Relaxed surfaces of SnCa4Se5 (I4/m)

Miller indices refer to the conventional cell with roughly a = 9.4 Å, c = 5.9 Å. A slab's termination, or an adsorbate's site, needn't be the most stable one. Unless it was free, the lattice is the bulk crystal's, which may come from another functional.

A (001) slab (16 Ca, 20 Se and 4 Sn atoms), relaxed in r2SCAN+rVV10:
40
Lattice="9.3958 0 0 0 9.3958 0 0 0 23.9148" pbc="T T F"
Sn 0 0 7.454
Se 6.51 0.975 7.491
Se 0.975 2.886 7.491
Se 8.421 6.51 7.491
Se 2.886 8.421 7.491
Ca 3.717 1.852 7.637
Ca 7.543 3.717 7.637
Se 4.698 4.698 7.574
Ca 1.852 5.679 7.637
Ca 5.679 7.543 7.637
Se 0 0 10.209
Ca 6.584 0.96 10.43
Ca 0.96 2.811 10.43
Sn 4.698 4.698 10.384
Ca 8.436 6.584 10.43
Ca 2.811 8.436 10.43
Se 3.742 1.848 10.516
Se 7.548 3.742 10.516
Se 1.848 5.654 10.516
Se 5.654 7.548 10.516
Se 6.546 0.956 13.399
Se 0.956 2.85 13.399
Se 8.44 6.546 13.399
Se 2.85 8.44 13.399
Sn 0 0 13.53
Ca 3.738 1.886 13.485
Ca 7.509 3.738 13.485
Ca 1.886 5.658 13.485
Ca 5.658 7.509 13.485
Se 4.698 4.698 13.706
Se 0 0 16.341
Ca 6.55 0.981 16.278
Ca 0.981 2.846 16.278
Ca 8.415 6.55 16.278
Ca 2.846 8.415 16.278
Se 3.723 1.812 16.424
Se 7.584 3.723 16.424
Se 1.812 5.673 16.424
Se 5.673 7.584 16.424
Sn 4.698 4.698 16.461

A (310) slab (16 Ca, 20 Se and 4 Sn atoms), relaxed in r2SCAN+rVV10:
40
Lattice="5.9299 0 0 2.9649 14.8561 0 0 0 24.0163" pbc="T T F"
Se 0 -0.001 7.49
Se 5.93 5.94 7.54
Se 2.965 8.969 7.515
Se 5.93 11.9 7.528
Se 2.965 2.894 7.591
Sn 2.965 5.951 7.635
Ca 5.93 8.922 7.599
Ca 5.93 2.983 7.681
Ca 2.965 11.895 7.67
Ca 5.93 14.827 7.678
Sn 2.965 14.852 10.445
Ca 2.965 2.953 10.497
Se 2.965 5.938 10.467
Ca 5.93 5.98 10.474
Ca 2.965 8.914 10.458
Se 5.93 8.909 10.469
Ca 5.93 11.859 10.501
Se 5.93 3.02 10.572
Se 2.965 11.859 10.556
Se 5.93 14.847 10.569
Se 5.93 5.893 13.444
Se 2.965 8.923 13.448
Se 5.93 0.005 13.548
Ca 5.93 2.933 13.542
Se 2.965 2.975 13.549
Ca 2.965 5.961 13.519
Ca 2.965 11.911 13.515
Se 5.93 11.91 13.46
Ca 2.965 -0.001 13.559
Sn 5.93 8.918 13.571
Ca 5.93 5.931 16.336
Ca 2.965 8.943 16.338
Ca 5.93 11.875 16.347
Sn 2.965 2.963 16.382
Se 2.965 6.019 16.425
Ca 2.965 14.848 16.417
Se 5.93 2.974 16.476
Se 5.93 8.914 16.526
Se 2.965 11.87 16.488
Se 5.93 14.801 16.501

A (100) slab (24 Ca, 30 Se and 6 Sn atoms), relaxed in r2SCAN+rVV10:
60
Lattice="5.9299 0 0 0 18.7917 0 0 0 29.1137" pbc="T T F"
Se 2.965 18.597 7.557
Sn 0 18.532 7.677
Se 0 6.399 8.332
Ca 2.965 6.329 8.528
Se 0 15.922 8.519
Ca 2.965 15.991 8.612
Se 2.965 3.65 9.349
Ca 0 3.77 9.432
Se 2.965 13.171 9.38
Ca 0 13.181 9.579
Ca 2.965 0.884 10.214
Se 0 0.904 10.271
Se 0 10.421 10.299
Ca 2.965 10.482 10.449
Ca 0 7.554 11.031
Se 2.965 7.615 11.066
Ca 0 16.9 11.316
Se 2.965 16.935 11.341
Sn 2.965 4.597 12.1
Se 0 4.662 12.169
Sn 2.965 14.104 12.236
Se 0 14.109 12.301
Se 2.965 1.853 13.13
Ca 0 11.226 13.145
Ca 0 1.859 13.172
Se 2.965 11.223 13.209
Se 0 8.381 13.923
Ca 2.965 8.373 13.992
Ca 2.965 17.834 14.148
Se 0 17.858 14.056
Ca 0 5.656 14.966
Se 2.965 5.631 15.057
Ca 0 15.117 15.121
Se 2.965 15.108 15.191
Ca 2.965 2.839 15.942
Se 0 12.267 15.905
Se 0 2.845 15.984
Ca 2.965 12.263 15.969
Se 2.965 9.381 16.813
Se 2.965 0.036 16.945
Sn 0 9.386 16.878
Sn 0 0.101 17.013
Se 0 6.555 17.773
Ca 2.965 6.59 17.798
Se 0 15.875 18.048
Ca 2.965 15.935 18.083
Ca 0 13.008 18.665
Se 2.965 3.793 18.843
Se 2.965 13.069 18.814
Ca 0 3.814 18.9
Ca 2.965 10.309 19.535
Ca 2.965 0.928 19.681
Se 0 10.319 19.734
Se 0 1.048 19.765
Ca 0 7.499 20.501
Se 2.965 7.568 20.595
Ca 0 17.16 20.585
Se 2.965 17.091 20.781
Sn 2.965 4.957 21.437
Se 0 4.893 21.557
